Relaxed crystal structures

AlV3O6 (C2), relaxed in r2SCAN+U:
{"group": "C2", "cell": {"a": 10.132, "b": 5.845, "c": 14.361, "beta": 90.18}, "sites": [["Al", "4c", 0.0012, 0, 0.1281], ["Al", "4c", 0.1672, 0.4923, 0.4546], ["V", "2a", 0, 0.4973, 0], ["V", "2b", 0, 0.9888, 0.5], ["V", "4c", 0.0867, 0.2508, 0.667], ["V", "4c", 0.0886, 0.7361, 0.669], ["V", "4c", 0.1656, 0.5052, 0.8279], ["V", "4c", 0.1663, 0.9923, 0.3325], ["V", "4c", 0.2499, 0.2486, 0.9987], ["O", "4c", 0.0024, 0.995, 0.253], ["O", "4c", 0.0146, 0.4923, 0.7398], ["O", "4c", 0.0783, 0.7428, 0.4186], ["O", "4c", 0.08, 0.2369, 0.4182], ["O", "4c", 0.0828, 0.747, 0.9138], ["O", "4c", 0.0837, 0.2503, 0.9138], ["O", "4c", 0.1654, 0.9929, 0.5846], ["O", "4c", 0.1668, 0.4974, 0.063], ["O", "4c", 0.1674, 0.999, 0.0848], ["O", "4c", 0.1735, 0.4935, 0.5792], ["O", "4c", 0.2416, 0.2765, 0.7409], ["O", "4c", 0.2425, 0.724, 0.7434]]}

MgVO3 (P-1), relaxed in r2SCAN+U:
{"group": "P-1", "cell": {"a": 4.932, "b": 5.026, "c": 5.396, "alpha": 62.43, "beta": 64.35, "gamma": 61.21}, "sites": [["Mg", "2i", 0.1501, 0.1413, 0.0671], ["V", "2i", 0.3569, 0.3367, 0.4476], ["O", "2i", 0.0754, 0.4436, 0.2645], ["O", "2i", 0.27, 0.9364, 0.7389], ["O", "2i", 0.4664, 0.723, 0.2611]]}
